Relaxed structures: Pa-3 MgSe2(110) on P21/m HfS3(001)

1 cell of MgSe2(110) on 3 of HfS3(001), with [001] along [1-10]; the film is strained by −3.1% and −3.4% in the plane and +2.6% along its normal. The learned potential PET-MAD placed the film on the substrate, for up to three pairs of terminations. DFT then relaxed up to 6 Å on each side of the interface, with the rest of the substrate held and the rest of the film rigid, and the same atoms of each slab alone.

The interface (18 Hf, 16 Mg, 54 S and 32 Se atoms), relaxed in r2SCAN+rVV10:
120
Lattice="3.5909 5.0957 0 -7.1818 5.0957 0 0 0 57.6" pbc="T T F"
S -6.282 4.937 6.545
S -2.692 4.937 6.545
S 0.899 4.937 6.545
S -2.698 1.917 6.555
S 0.893 1.917 6.555
S -2.698 7.012 6.555
Hf -0.899 0.877 8.104
Hf -4.49 5.973 8.104
Hf -0.899 5.973 8.104
S -4.49 3.425 9.005
S -0.899 3.425 9.005
S -4.49 8.521 9.005
S -6.285 5.97 9.952
S -2.694 5.97 9.952
S 0.897 5.97 9.952
Hf -2.693 3.424 10.85
Hf 0.898 3.423 10.85
Hf -2.693 8.519 10.85
S -0.898 2.38 12.395
S -4.489 4.452 12.411
S -0.898 4.452 12.411
S 2.693 4.452 12.411
S -4.489 7.475 12.395
S -0.898 7.475 12.395
S -2.693 3.098 15.468
S 0.898 3.098 15.468
S -6.284 6.12 15.453
S -2.693 6.12 15.453
S 0.898 6.12 15.453
S -2.693 8.193 15.468
Hf -0.898 2.054 17.014
Hf -4.489 7.149 17.014
Hf -0.898 7.149 17.014
S -4.489 4.603 17.915
S -0.898 4.603 17.915
S 2.693 4.603 17.915
S -2.693 2.053 18.867
S 0.898 2.053 18.867
S -2.693 7.149 18.867
Hf -6.284 4.602 19.768
Hf -2.693 4.602 19.768
Hf 0.898 4.602 19.768
S -4.489 3.558 21.314
S -0.898 3.558 21.314
S -4.489 5.631 21.329
S -0.898 5.631 21.329
S 2.693 5.631 21.329
S -4.489 8.654 21.314
S -2.693 2.203 24.371
S 0.898 2.203 24.371
S -2.693 4.276 24.387
S 0.898 4.276 24.387
S -2.693 7.299 24.371
S -2.693 9.372 24.387
Hf -4.489 3.232 25.932
Hf -0.898 3.232 25.932
Hf -4.489 8.328 25.932
S -0.905 0.679 26.83
S -4.492 5.788 26.82
S -0.896 5.779 26.837
S -2.694 3.228 27.782
S 0.9 3.233 27.787
S -2.698 8.328 27.784
Hf -6.288 5.788 28.679
Hf -2.708 5.776 28.678
Hf 0.901 5.772 28.693
S -0.89 1.739 30.199
S -4.513 4.729 30.159
S -0.899 6.818 30.24
S -0.911 4.733 30.257
S 2.682 4.757 30.286
S -4.476 6.803 30.267
Se -3.14 2.991 32.685
Se -5.716 5.11 33.485
Se 0.669 2.285 33.567
Mg -4.344 8.844 33.907
Mg -0.76 6.274 33.975
Se -2.238 4.215 34.522
Se 1.436 5.569 35.085
Mg -0.668 2.486 35.904
Mg -4.416 4.962 35.882
Se -3.742 7.513 36.04
Se -1.388 7.492 36.152
Se 0.663 4.421 37.015
Se -6.545 5.702 37.359
Se -2.101 2.606 38.293
Se -3.008 4.788 38.309
Mg -0.751 6.22 38.401
Mg -4.342 8.799 38.363
Se -5.755 6.794 39.31
Se -2.157 8.066 39.706
Mg -0.758 2.415 40.678
Se 2.218 4.917 40.674
Mg -4.347 4.963 40.671
Se -0.142 5.003 40.677
Se -2.944 6.949 41.645
Se -2.946 3.127 42.042
Se 0.605 2.238 43.012
Se -5.71 5.134 43.006
Mg -0.758 6.234 43.014
Mg -4.348 8.778 43.011
Se -2.164 4.246 43.981
Se 1.434 5.518 44.377
Mg -0.757 2.415 45.343
Mg -4.349 4.963 45.349
Se -1.373 7.465 45.345
Se -3.733 7.551 45.348
Se 0.664 4.402 46.334
Se -6.531 5.687 46.651
Se -2.187 2.552 47.612
Se -2.964 4.776 47.566
Mg -0.749 6.163 47.819
Mg -4.298 8.873 47.773
Se -5.667 6.784 48.587
Se -2.175 7.944 49.25
Mg -0.679 2.437 49.686
Mg -4.303 4.969 49.748
Se 2.243 5.019 50.086
Se -0.153 4.954 50.181
Se -3.125 6.773 51.104

The strained slab of Pa-3 MgSe2(110) alone (16 Mg and 32 Se atoms), relaxed in r2SCAN+rVV10:
48
Lattice="3.5909 5.0957 0 -7.1818 5.0957 0 0 0 32" pbc="T T F"
Se -3.112 2.961 6.728
Se -5.744 5.101 7.621
Se 0.684 2.287 7.728
Mg -0.751 6.297 8.093
Mg -4.343 8.843 8.149
Se -2.266 4.208 8.578
Se 1.418 5.58 9.254
Mg -0.679 2.5 10.038
Mg -4.433 4.943 9.998
Se -3.743 7.485 10.24
Se -1.388 7.472 10.292
Se 0.649 4.42 11.177
Se -6.55 5.704 11.508
Se -2.1 2.603 12.449
Se -3.016 4.781 12.451
Mg -4.346 8.805 12.524
Mg -0.756 6.219 12.556
Se -5.757 6.794 13.461
Se -2.159 8.065 13.857
Mg -0.761 2.415 14.829
Se 2.215 4.917 14.825
Mg -4.35 4.963 14.823
Se -0.144 5.003 14.828
Se -2.946 6.949 15.796
Se -2.949 3.127 16.194
Se 0.602 2.238 17.163
Se -5.712 5.133 17.157
Mg -0.76 6.234 17.166
Mg -4.351 8.778 17.162
Se -2.166 4.246 18.132
Se 1.432 5.517 18.528
Mg -0.759 2.415 19.494
Mg -4.351 4.963 19.5
Se -1.376 7.465 19.496
Se -3.735 7.551 19.499
Se 0.662 4.402 20.486
Se -6.533 5.686 20.802
Se -2.966 4.775 21.717
Se -2.189 2.552 21.763
Mg -4.301 8.873 21.924
Mg -0.751 6.163 21.97
Se -5.67 6.784 22.738
Se -2.177 7.944 23.401
Mg -0.682 2.437 23.837
Mg -4.305 4.969 23.899
Se 2.241 5.019 24.238
Se -0.156 4.954 24.332
Se -3.128 6.773 25.255
